Relaxed structures from a DFT study of dmpd adsorbed on Ru(0001)

They can include metastable forms and reference structures, such as a clean host or a free molecule. Learned potentials proposed many of the starting structures, and made any amorphous part.

A slab (C7H11Ru64), relaxed in rev-vdW-DF2 with the first 32 atoms held:
82
Lattice="10.8425 0 0 -5.4212 9.3898 0 0 0 25" pbc="T T F"
Ru 0 1.565 6
Ru 2.711 1.565 6
Ru 5.421 1.565 6
Ru 8.132 1.565 6
Ru -1.355 3.912 6
Ru 1.355 3.912 6
Ru 4.066 3.912 6
Ru 6.777 3.912 6
Ru -2.711 6.26 6
Ru 0 6.26 6
Ru 2.711 6.26 6
Ru 5.421 6.26 6
Ru -4.066 8.607 6
Ru -1.355 8.607 6
Ru 1.355 8.607 6
Ru 4.066 8.607 6
Ru 1.355 0.783 8.138
Ru 4.066 0.783 8.138
Ru 6.777 0.783 8.138
Ru 9.487 0.783 8.138
Ru 0 3.13 8.138
Ru 2.711 3.13 8.138
Ru 5.421 3.13 8.138
Ru 8.132 3.13 8.138
Ru -1.355 5.477 8.138
Ru 1.355 5.477 8.138
Ru 4.066 5.477 8.138
Ru 6.777 5.477 8.138
Ru -2.711 7.825 8.138
Ru 0 7.825 8.138
Ru 2.711 7.825 8.138
Ru 5.421 7.825 8.138
Ru 4.084 3.91 10.226
Ru 0.006 6.261 10.241
Ru 0.004 1.559 10.271
Ru 2.717 1.565 10.264
Ru 5.428 1.568 10.265
Ru 8.141 1.56 10.268
Ru -1.35 3.905 10.285
Ru 1.367 3.906 10.259
Ru 6.781 3.906 10.268
Ru -2.713 6.251 10.268
Ru 2.71 6.251 10.279
Ru 5.434 6.262 10.272
Ru -4.063 8.604 10.276
Ru -1.346 8.606 10.273
Ru 1.357 8.599 10.273
Ru 4.066 8.603 10.273
Ru 1.358 0.755 12.32
Ru 4.075 0.751 12.314
Ru 6.778 0.779 12.324
Ru 9.482 0.788 12.331
Ru -0.021 3.088 12.346
Ru 5.441 3.114 12.342
Ru 8.116 3.119 12.325
Ru 4.087 5.492 12.337
Ru 6.802 5.487 12.323
Ru -2.742 7.84 12.318
Ru 5.419 7.821 12.326
Ru 2.742 7.852 12.326
Ru 2.713 3.102 12.403
Ru -1.394 5.473 12.354
Ru -0.006 7.859 12.356
Ru 1.344 5.507 12.454
C 3.845 3.936 14.13
C -0.037 6.215 14.084
C 1.336 4.176 14.347
H 3.972 5.059 14.274
H -0.991 5.622 14.323
C 2.553 3.372 14.52
H 0.392 3.582 14.483
H -0.183 7.264 14.456
H 4.73 3.43 14.568
C 1.206 5.603 14.574
H 3.348 1.496 15.249
H 2.165 7.435 15.207
H 1.571 1.596 15.267
C 2.497 2.171 15.429
C 2.044 6.392 15.547
H 3.041 5.967 15.711
H 2.52 2.49 16.488
H 1.528 6.413 16.524

A slab (C7H11Ru64), relaxed in rev-vdW-DF2 with the first 32 atoms held:
82
Lattice="10.8425 0 0 -5.4212 9.3898 0 0 0 25" pbc="T T F"
Ru 0 1.565 6
Ru 2.711 1.565 6
Ru 5.421 1.565 6
Ru 8.132 1.565 6
Ru -1.355 3.912 6
Ru 1.355 3.912 6
Ru 4.066 3.912 6
Ru 6.777 3.912 6
Ru -2.711 6.26 6
Ru 0 6.26 6
Ru 2.711 6.26 6
Ru 5.421 6.26 6
Ru -4.066 8.607 6
Ru -1.355 8.607 6
Ru 1.355 8.607 6
Ru 4.066 8.607 6
Ru 1.355 0.783 8.138
Ru 4.066 0.783 8.138
Ru 6.777 0.783 8.138
Ru 9.487 0.783 8.138
Ru 0 3.13 8.138
Ru 2.711 3.13 8.138
Ru 5.421 3.13 8.138
Ru 8.132 3.13 8.138
Ru -1.355 5.477 8.138
Ru 1.355 5.477 8.138
Ru 4.066 5.477 8.138
Ru 6.777 5.477 8.138
Ru -2.711 7.825 8.138
Ru 0 7.825 8.138
Ru 2.711 7.825 8.138
Ru 5.421 7.825 8.138
Ru 0.011 1.563 10.282
Ru 2.712 1.556 10.251
Ru 5.426 1.564 10.267
Ru 8.138 1.558 10.274
Ru -1.346 3.902 10.284
Ru 1.357 3.912 10.266
Ru 4.07 3.908 10.264
Ru 6.784 3.909 10.276
Ru -2.706 6.251 10.266
Ru 0.016 6.25 10.272
Ru 2.716 6.256 10.265
Ru 5.437 6.255 10.261
Ru -4.053 8.611 10.264
Ru -1.344 8.611 10.26
Ru 1.363 8.608 10.273
Ru 4.075 8.597 10.276
Ru 1.322 0.776 12.348
Ru 6.82 0.779 12.325
Ru 9.495 0.775 12.33
Ru -0.007 3.13 12.329
Ru 8.139 3.112 12.33
Ru -1.344 5.448 12.342
Ru 6.75 5.45 12.322
Ru 1.387 5.456 12.325
Ru 4.072 5.515 12.323
Ru 0.034 7.795 12.342
Ru 2.718 7.821 12.327
Ru 5.403 7.811 12.32
Ru 4.113 0.8 12.43
Ru 2.714 3.161 12.354
Ru 5.43 3.161 12.352
Ru -2.706 7.791 12.395
C 3.981 2.329 14.113
C -1.438 7.211 14.153
C 2.905 0.101 14.339
H 2.982 2.834 14.344
H -0.409 7.666 14.301
H 1.92 0.619 14.486
H 4.797 2.969 14.523
C -2.586 8.039 14.518
C 4.078 0.929 14.553
H -1.435 6.194 14.595
H 6.146 1.002 15.186
H 7.019 6.399 15.198
H 6.213 7.988 15.229
C -3.67 7.471 15.397
C 5.178 0.6 15.531
H -0.12 8.917 15.714
H 4.943 1.074 16.501
H -3.401 7.593 16.463

A slab (C7H11Ru64), relaxed in rev-vdW-DF2 with the first 32 atoms held:
82
Lattice="10.8425 0 0 -5.4212 9.3898 0 0 0 25" pbc="T T F"
Ru 0 1.565 6
Ru 2.711 1.565 6
Ru 5.421 1.565 6
Ru 8.132 1.565 6
Ru -1.355 3.912 6
Ru 1.355 3.912 6
Ru 4.066 3.912 6
Ru 6.777 3.912 6
Ru -2.711 6.26 6
Ru 0 6.26 6
Ru 2.711 6.26 6
Ru 5.421 6.26 6
Ru -4.066 8.607 6
Ru -1.355 8.607 6
Ru 1.355 8.607 6
Ru 4.066 8.607 6
Ru 1.355 0.783 8.138
Ru 4.066 0.783 8.138
Ru 6.777 0.783 8.138
Ru 9.487 0.783 8.138
Ru 0 3.13 8.138
Ru 2.711 3.13 8.138
Ru 5.421 3.13 8.138
Ru 8.132 3.13 8.138
Ru -1.355 5.477 8.138
Ru 1.355 5.477 8.138
Ru 4.066 5.477 8.138
Ru 6.777 5.477 8.138
Ru -2.711 7.825 8.138
Ru 0 7.825 8.138
Ru 2.711 7.825 8.138
Ru 5.421 7.825 8.138
Ru -1.342 3.913 10.231
Ru 6.79 3.894 10.244
Ru 0.002 1.569 10.266
Ru 2.72 1.563 10.267
Ru 5.424 1.55 10.271
Ru 8.134 1.565 10.262
Ru 1.36 3.909 10.268
Ru 4.068 3.907 10.271
Ru -2.708 6.255 10.277
Ru 0.009 6.265 10.275
Ru 2.71 6.25 10.258
Ru 5.426 6.251 10.269
Ru -4.06 8.603 10.273
Ru -1.357 8.605 10.274
Ru 1.357 8.609 10.283
Ru 4.071 8.606 10.27
Ru 1.358 0.793 12.33
Ru 4.06 0.776 12.333
Ru 6.781 0.754 12.33
Ru 9.49 0.765 12.32
Ru 0.021 3.124 12.33
Ru 2.689 3.121 12.324
Ru 5.402 3.111 12.349
Ru -1.337 5.487 12.35
Ru 1.364 5.478 12.324
Ru -2.707 7.848 12.329
Ru -0.001 7.826 12.33
Ru 2.692 7.838 12.319
Ru 5.429 7.856 12.319
Ru 8.153 3.105 12.419
Ru 4.063 5.514 12.371
Ru 6.734 5.506 12.402
C -1.77 4.042 14.212
C 6.524 4.182 14.222
H 5.628 3.462 14.29
H -1.683 5.173 14.292
C 4.654 5.799 14.44
C 7.778 3.456 14.507
C 6.117 5.532 14.544
H -0.909 3.569 14.708
H 4.383 6.786 14.841
H 4.022 5.027 14.918
H 6.821 1.653 15.235
H -4.167 7.465 15.329
H 8.596 1.648 15.378
H -2.857 6.274 15.435
C 7.7 2.281 15.453
C 6.899 6.402 15.503
H 7.611 2.64 16.495
H 6.589 6.16 16.538

A slab (C7H11Ru64), relaxed in rev-vdW-DF2 with the first 32 atoms held:
82
Lattice="10.8425 0 0 -5.4212 9.3898 0 0 0 25" pbc="T T F"
Ru 0 1.565 6
Ru 2.711 1.565 6
Ru 5.421 1.565 6
Ru 8.132 1.565 6
Ru -1.355 3.912 6
Ru 1.355 3.912 6
Ru 4.066 3.912 6
Ru 6.777 3.912 6
Ru -2.711 6.26 6
Ru 0 6.26 6
Ru 2.711 6.26 6
Ru 5.421 6.26 6
Ru -4.066 8.607 6
Ru -1.355 8.607 6
Ru 1.355 8.607 6
Ru 4.066 8.607 6
Ru 1.355 0.783 8.138
Ru 4.066 0.783 8.138
Ru 6.777 0.783 8.138
Ru 9.487 0.783 8.138
Ru 0 3.13 8.138
Ru 2.711 3.13 8.138
Ru 5.421 3.13 8.138
Ru 8.132 3.13 8.138
Ru -1.355 5.477 8.138
Ru 1.355 5.477 8.138
Ru 4.066 5.477 8.138
Ru 6.777 5.477 8.138
Ru -2.711 7.825 8.138
Ru 0 7.825 8.138
Ru 2.711 7.825 8.138
Ru 5.421 7.825 8.138
Ru 0.009 1.563 10.261
Ru 2.712 1.566 10.289
Ru 5.432 1.557 10.267
Ru 8.139 1.569 10.259
Ru -1.346 3.905 10.268
Ru 1.364 3.909 10.274
Ru 4.077 3.912 10.279
Ru 6.788 3.907 10.277
Ru 2.716 6.24 10.264
Ru -2.703 6.255 10.262
Ru -0.001 6.26 10.255
Ru 5.427 6.256 10.276
Ru -4.062 8.599 10.273
Ru -1.341 8.599 10.263
Ru 1.356 8.602 10.259
Ru 4.072 8.6 10.255
Ru 1.384 0.789 12.331
Ru 4.044 0.796 12.318
Ru 2.718 3.147 12.338
Ru 5.427 3.138 12.329
Ru 0.018 3.163 12.323
Ru 8.134 3.175 12.33
Ru -1.364 5.465 12.326
Ru 1.36 5.457 12.318
Ru 4.073 5.457 12.331
Ru 6.782 5.48 12.333
Ru -2.704 7.812 12.322
Ru 2.706 7.784 12.322
Ru 6.763 0.753 12.396
Ru 9.531 0.807 12.398
Ru -0.025 7.841 12.387
Ru 5.438 7.815 12.357
H 2.726 8.132 14.225
C 2.523 9.269 14.233
C 5.014 9.323 14.235
H 5.011 8.2 14.371
C 9.178 0.619 14.518
C 0.238 8.342 14.475
C 6.556 0.14 14.55
H 0.484 0.375 14.705
H 0.685 7.414 14.873
H -0.735 8.52 14.951
H 8.529 2.631 15.069
H 6.552 2.232 15.238
H 5.001 1.389 15.345
C 9.228 1.846 15.396
H -0.606 2.283 15.37
C 6.089 1.263 15.454
H 8.986 1.586 16.442
H 6.291 1.002 16.51

A slab (C7H11Ru64), relaxed in rev-vdW-DF2 with the first 32 atoms held:
82
Lattice="10.8425 0 0 -5.4212 9.3898 0 0 0 25" pbc="T T F"
Ru 0 1.565 6
Ru 2.711 1.565 6
Ru 5.421 1.565 6
Ru 8.132 1.565 6
Ru -1.355 3.912 6
Ru 1.355 3.912 6
Ru 4.066 3.912 6
Ru 6.777 3.912 6
Ru -2.711 6.26 6
Ru 0 6.26 6
Ru 2.711 6.26 6
Ru 5.421 6.26 6
Ru -4.066 8.607 6
Ru -1.355 8.607 6
Ru 1.355 8.607 6
Ru 4.066 8.607 6
Ru 1.355 0.783 8.138
Ru 4.066 0.783 8.138
Ru 6.777 0.783 8.138
Ru 9.487 0.783 8.138
Ru 0 3.13 8.138
Ru 2.711 3.13 8.138
Ru 5.421 3.13 8.138
Ru 8.132 3.13 8.138
Ru -1.355 5.477 8.138
Ru 1.355 5.477 8.138
Ru 4.066 5.477 8.138
Ru 6.777 5.477 8.138
Ru -2.711 7.825 8.138
Ru 0 7.825 8.138
Ru 2.711 7.825 8.138
Ru 5.421 7.825 8.138
Ru 4.077 3.899 10.225
Ru 2.714 1.548 10.26
Ru 0.007 1.569 10.272
Ru 5.432 1.567 10.279
Ru 8.14 1.56 10.259
Ru -1.345 3.914 10.27
Ru 1.356 3.924 10.292
Ru 6.774 3.909 10.275
Ru -2.702 6.254 10.274
Ru 0.006 6.251 10.259
Ru 2.725 6.252 10.262
Ru 5.426 6.257 10.263
Ru -4.06 8.607 10.275
Ru -1.353 8.607 10.277
Ru 1.363 8.601 10.27
Ru 4.071 8.607 10.268
Ru 1.356 0.77 12.326
Ru 4.071 0.75 12.319
Ru 6.761 0.806 12.321
Ru 9.513 0.816 12.321
Ru -0.019 3.129 12.336
Ru 2.682 3.084 12.338
Ru 8.132 3.129 12.328
Ru -1.373 5.446 12.327
Ru 6.818 5.494 12.33
Ru -2.732 7.826 12.325
Ru -0.035 7.837 12.327
Ru 5.448 7.831 12.32
Ru 2.71 7.875 12.35
Ru 5.448 3.126 12.358
Ru 1.392 5.496 12.419
Ru 4.087 5.476 12.406
C 3.904 3.926 14.006
H 3.004 3.195 14.194
H 4.81 3.431 14.446
C 3.618 5.275 14.502
H -0.316 7.904 14.542
C 2.46 8.092 14.491
C 2.152 5.574 14.561
C 1.645 6.904 14.634
H 1.96 9.018 14.806
H 3.49 8.053 14.851
H 1.522 4.801 15.028
H -0.368 6.204 15.119
C 0.237 7.12 15.124
H 5.561 5.343 15.438
H 4.729 6.897 15.507
C 4.571 5.812 15.553
H 0.275 7.534 16.149
H 4.187 5.574 16.563
